Relaxed surfaces of CsSc5Zr2Te12 (C2/m)

Miller indices refer to the conventional cell with roughly a = 7.1 Å, b = 12.3 Å, c = 16.2 Å, beta = 98.1°. A slab's termination, or an adsorbate's site, needn't be the most stable one. Unless it was free, the lattice is the bulk crystal's, which may come from another functional.

A (001) slab (2 Cs, 10 Sc, 24 Te and 4 Zr atoms), relaxed in r2SCAN+rVV10:
40
Lattice="7.1139 0 0 0.0581 12.2879 0 0 0 32.4435" pbc="T T F"
Cs 4.789 4.029 8.475
Te 6.021 1.895 11.129
Te 2.481 8.075 11.091
Te 6.052 10.125 11.131
Te 2.507 12.173 11.129
Te 2.401 3.978 11.172
Te 6.036 6.066 11.177
Zr 3.616 6.084 12.749
Zr 0.152 12.13 12.745
Sc 3.642 1.912 12.81
Sc 0.033 3.952 12.834
Sc 0.142 8.114 12.806
Sc 3.682 10.121 12.783
Te 1.252 1.914 14.545
Te 4.795 3.984 14.545
Te 1.288 6.035 14.549
Te 4.845 8.058 14.547
Te 4.899 12.158 14.544
Te 1.318 10.147 14.559
Sc 6.006 1.929 16.222
Sc 2.478 8.073 16.222
Te 3.647 1.944 17.898
Te 0.058 3.988 17.9
Te 3.639 5.999 17.885
Te 0.111 8.088 17.896
Te 3.669 10.112 17.895
Te 0.162 12.162 17.898
Sc 1.256 1.946 19.633
Sc 4.815 8.032 19.637
Sc 4.923 12.194 19.609
Zr 4.804 4.016 19.698
Sc 1.275 6.025 19.661
Zr 1.34 10.062 19.694
Te 5.992 1.963 21.314
Te 2.45 3.973 21.315
Te 6.019 6.021 21.313
Te 6.034 10.08 21.267
Te 2.555 12.168 21.271
Te 2.475 8.071 21.353
Cs 0.167 12.117 23.968

A (13-3) slab (4 Cs, 20 Sc, 48 Te and 8 Zr atoms), relaxed in r2SCAN+rVV10 with the first 40 atoms held:
80
Lattice="12.288 0 0 -4.1697 18.6899 0 0 0 26.5382" pbc="T T F"
Te 4.026 14.318 11.247
Te -0.045 14.341 11.284
Te 8.1 14.303 11.305
Sc -2.13 16.349 11.427
Zr 6.083 16.309 11.474
Sc 1.994 16.374 11.469
Te -0.063 18.471 11.591
Te 4.051 18.462 11.566
Te 8.115 18.459 11.571
Sc 6.161 1.818 11.741
Cs -2.068 11.163 11.741
Te 0.037 3.867 11.911
Te 4.101 3.865 11.915
Te 8.215 3.855 11.89
Zr 2.069 6.017 12.007
Sc 6.158 5.952 12.012
Sc 10.282 5.977 12.055
Te 0.052 8.024 12.176
Te 4.126 8.008 12.234
Te 8.197 7.986 12.197
Te -2.101 16.137 14.304
Te 6.116 16.159 14.342
Te 1.973 16.121 14.362
Zr -0.044 18.127 14.531
Sc 4.03 18.168 14.484
Sc 8.155 18.193 14.526
Te 2.094 1.59 14.623
Te 6.158 1.587 14.628
Te 10.268 1.6 14.648
Sc 0.034 3.636 14.798
Cs 4.093 12.981 14.798
Te 2.087 5.673 14.947
Te 6.197 5.685 14.968
Te 10.262 5.683 14.972
Sc 0.031 7.77 15.069
Sc 4.155 7.795 15.112
Zr 8.23 7.836 15.064
Te 6.213 9.842 15.233
Te -2.001 9.826 15.291
Te 2.069 9.804 15.254
Te 6.027 13.006 7.493
Te -2.098 12.852 7.787
Te 1.954 12.681 7.888
Te 1.959 2.184 8.336
Te 10.261 2.158 8.379
Sc 3.948 14.613 8.43
Zr 0.014 14.522 8.524
Sc 8.102 14.594 8.462
Te 1.921 16.691 8.512
Te -2.14 16.757 8.484
Te 6.08 16.802 8.56
Cs 4.339 9.747 8.683
Sc 0.038 0.095 8.815
Te 6.172 2.052 8.84
Te 6.161 6.042 9.015
Sc 4.079 4.006 9.121
Zr 8.24 4.036 9.149
Sc -0.022 4.083 9.097
Te 2.067 6.112 9.121
Te 10.209 6.12 9.112
Sc 2.115 1.449 17.417
Sc 6.217 1.371 17.441
Zr 10.243 1.418 17.389
Te -0.043 18.033 17.418
Te 4.104 18.025 17.426
Te 8.152 18.102 17.523
Te 0.022 3.403 17.699
Sc 6.156 5.359 17.724
Cs -2.315 14.398 17.855
Te 8.233 7.343 17.978
Te 0.104 7.454 18.026
Zr 2.01 9.622 18.014
Te 4.164 7.388 18.054
Sc -1.923 9.532 18.108
Sc 6.211 9.551 18.076
Te 4.236 3.271 18.202
Te 8.221 3.297 18.16
Te 0.071 11.463 18.65
Te 4.122 11.292 18.751
Te 8.286 11.138 19.046

A (101) slab (4 Cs, 20 Sc, 48 Te and 8 Zr atoms), relaxed in r2SCAN+rVV10 with the first 40 atoms held:
80
Lattice="12.3384 0 0 0 18.566 0 0 0 26.6157" pbc="T T F"
Te 6.169 15.91 11.255
Te 2.082 15.967 11.268
Te 10.257 15.967 11.268
Sc 4.141 17.981 11.444
Sc 8.197 17.981 11.444
Zr 0 17.934 11.481
Te 2.043 1.508 11.586
Te 6.169 1.526 11.608
Te 10.296 1.508 11.586
Sc 0 3.552 11.775
Cs 0 12.835 11.775
Te 6.169 5.579 11.942
Te 2.043 5.597 11.965
Te 10.296 5.597 11.965
Zr 0 7.737 12.07
Sc 4.141 7.69 12.107
Sc 8.197 7.69 12.107
Te 2.082 9.704 12.283
Te 10.257 9.704 12.283
Te 6.169 9.761 12.296
Te 0 17.686 14.32
Te 4.088 17.743 14.333
Te 8.251 17.743 14.333
Zr 6.169 1.144 14.546
Sc 2.028 1.191 14.509
Sc 10.31 1.191 14.509
Te 0 3.302 14.673
Te 4.127 3.284 14.651
Te 8.212 3.284 14.651
Sc 6.169 5.329 14.84
Cs 6.169 14.612 14.84
Te 0 7.355 15.007
Te 4.127 7.373 15.03
Te 8.212 7.373 15.03
Zr 6.169 9.513 15.135
Sc 2.028 9.466 15.172
Sc 10.31 9.466 15.172
Te 4.088 11.48 15.348
Te 8.251 11.48 15.348
Te 0 11.537 15.361
Te 4.125 14.626 7.539
Te 8.214 14.626 7.539
Te 0 14.288 7.981
Te 4.207 3.969 8.33
Te 8.131 3.969 8.33
Sc 1.938 16.199 8.462
Zr 6.169 16.238 8.482
Sc 10.4 16.199 8.462
Te 4.145 18.437 8.497
Te 8.194 18.437 8.497
Te 0 18.329 8.584
Cs 6.169 11.484 8.746
Sc 6.169 1.858 8.839
Te 0 3.817 8.892
Te 4.114 7.861 9.147
Te 8.225 7.861 9.147
Sc 2.057 5.783 9.18
Zr 6.169 5.844 9.208
Sc 10.282 5.783 9.18
Te 0 7.834 9.186
Te 6.169 1.047 17.43
Zr 0 3.037 17.407
Sc 4.112 3.098 17.436
Sc 8.226 3.098 17.436
Te 2.055 1.02 17.469
Te 10.283 1.02 17.469
Te 6.169 5.064 17.723
Sc 0 7.023 17.777
Cs 0 15.963 17.87
Te 6.169 9.118 18.032
Te 2.025 9.01 18.119
Te 10.314 9.01 18.119
Zr 0 11.209 18.133
Sc 4.231 11.248 18.154
Sc 8.108 11.248 18.154
Te 1.962 4.912 18.286
Te 10.376 4.912 18.286
Te 6.169 13.159 18.634
Te 2.044 12.821 19.076
Te 10.294 12.821 19.076

A (13-2) slab (4 Cs, 20 Sc, 48 Te and 8 Zr atoms), relaxed in r2SCAN+rVV10 with the first 27 atoms held:
80
Lattice="12.288 0 0 1.9575 17.1464 0 0 0 29.6321" pbc="T T F"
Te 2.094 0.506 12.652
Te 6.158 0.502 12.656
Te 10.268 0.511 12.678
Sc 12.322 2.488 13.188
Te 2.087 4.466 13.698
Te 6.197 4.474 13.721
Te 10.262 4.471 13.725
Sc 4.155 6.524 14.239
Sc 12.319 6.507 14.193
Zr 8.23 6.573 14.199
Te 2.069 8.475 14.737
Te 6.213 8.516 14.723
Te 10.287 8.491 14.778
Cs 4.093 11.683 14.855
Te 10.187 14.876 14.931
Te 1.973 14.85 14.986
Te 6.116 14.891 14.972
Sc 4.03 16.842 15.47
Zr 12.244 16.794 15.51
Sc 8.155 16.86 15.516
Te 8.254 1.75 15.984
Te 12.319 1.746 15.988
Te 4.141 1.755 16.011
Sc 6.195 3.732 16.521
Te 8.248 5.71 17.031
Te 4.135 5.715 17.057
Te 12.358 5.718 17.053
Te 6.042 13.241 7.461
Te 10.2 12.718 8.013
Te 2.02 12.427 8.281
Sc 3.946 14.412 8.889
Sc 8.126 14.397 8.92
Zr 12.336 14.167 9.081
Te 1.885 16.385 9.284
Te 10.179 16.466 9.315
Te 6.08 16.551 9.4
Cs 5.346 10.392 9.765
Te 4.146 3.373 9.918
Te 8.136 3.412 9.891
Sc 6.225 1.274 10
Te 12.317 3.188 10.351
Zr 2.096 5.047 11.018
Sc 6.145 5.123 10.987
Sc 10.242 5.079 10.995
Te 12.346 7.068 11.211
Cs 10.447 10.365 11.205
Te 4.07 7.129 11.318
Te 8.202 7.152 11.318
Te 4.053 13.61 11.63
Te 8.089 13.559 11.665
Te 12.244 13.589 11.805
Sc 1.995 15.644 12.132
Zr 6.079 15.555 12.14
Sc 10.16 15.589 12.131
Sc 6.186 7.742 17.622
Zr 2.108 7.829 17.618
Sc 10.319 7.766 17.63
Te 8.256 9.777 17.957
Te 4.132 9.761 18.06
Te 12.365 9.773 18.07
Te 4.109 16.182 18.334
Te 12.269 16.214 18.331
Te 8.149 16.262 18.458
Zr 4.107 1.103 18.684
Sc 8.278 1.132 18.714
Sc 12.399 1.051 18.73
Cs 10.191 12.952 19.025
Te 6.186 3.001 19.33
Sc 12.307 4.924 19.706
Te 2.105 2.809 19.786
Te 10.405 2.759 19.819
Te 2.13 6.784 20.314
Te 10.296 6.818 20.384
Te 6.258 6.949 20.422
Zr 8.115 9.128 20.685
Sc 12.372 8.917 20.829
Sc 4.228 9.017 20.813
Te 6.213 10.887 21.51
Te 10.256 10.402 21.942
Te 2.135 10.168 22.182

A (201) slab (4 Cs, 20 Sc, 48 Te and 8 Zr atoms), relaxed in r2SCAN+rVV10 with the first 27 atoms held:
80
Lattice="12.3384 0 0 -6.1692 17.0673 0 0 0 29.6761" pbc="T T F"
Te 2.043 0.416 12.638
Te 10.296 0.416 12.638
Te 6.169 0.43 12.663
Sc 0 2.394 13.191
Te 2.043 4.371 13.745
Te 6.169 4.358 13.719
Te 10.296 4.371 13.745
Zr 0 6.458 14.232
Sc 4.141 6.405 14.26
Sc 8.197 6.405 14.26
Te -2.082 8.354 14.795
Te 2.082 8.354 14.795
Te 6.169 8.408 14.818
Cs 0 11.526 14.858
Te 6.169 14.644 14.898
Te -2.082 14.698 14.921
Te 2.082 14.698 14.921
Sc -4.141 16.647 15.456
Zr 0 16.594 15.484
Sc 4.141 16.647 15.456
Te 0 1.627 15.997
Te 4.127 1.613 15.972
Te 8.212 1.613 15.972
Sc 6.169 3.591 16.525
Te 0 5.554 17.053
Te 4.127 5.568 17.079
Te 8.212 5.568 17.079
Te -2.037 12.93 7.622
Te 2.037 12.93 7.622
Te 6.169 12.422 8.064
Sc -4.221 14.189 8.921
Sc 4.221 14.189 8.921
Zr 0 14.336 8.887
Cs 0 10.079 9.076
Te 6.169 16.275 9.346
Te -2.049 16.446 9.299
Te 2.049 16.446 9.299
Te 4.219 3.401 9.846
Te 8.12 3.401 9.846
Sc 6.169 1.242 10.006
Te 0 3.127 10.383
Sc 2.068 4.985 11.029
Sc 10.271 4.985 11.029
Zr 6.169 5.091 11.074
Te 4.086 7.057 11.33
Te 8.252 7.057 11.33
Te 0 7.014 11.36
Cs 6.169 10.301 11.361
Te 0 13.442 11.533
Te -4.058 13.46 11.66
Te 4.058 13.46 11.66
Zr 6.169 15.409 12.093
Sc -2.066 15.47 12.103
Sc 2.066 15.47 12.103
Sc -2.052 7.595 17.652
Sc 2.052 7.595 17.652
Zr 6.169 7.645 17.689
Te 0 9.603 18.138
Te 4.066 9.585 18.07
Te 8.273 9.585 18.07
Te -4.099 15.984 18.336
Te 0 15.992 18.299
Te 4.099 15.984 18.336
Zr 0 0.902 18.649
Sc 4.119 0.951 18.686
Sc 8.22 0.951 18.686
Cs 6.169 12.737 18.682
Te 6.169 2.833 19.317
Sc 0 4.744 19.721
Te 1.965 2.573 19.847
Te 10.373 2.573 19.847
Te -2.032 6.609 20.414
Te 2.032 6.609 20.414
Te 6.169 6.725 20.363
Zr 0 8.802 20.824
Sc 4.192 8.823 20.828
Sc 8.146 8.823 20.828
Te 6.169 10.497 21.788
Te -2.051 10.152 22.052
Te 2.051 10.152 22.052
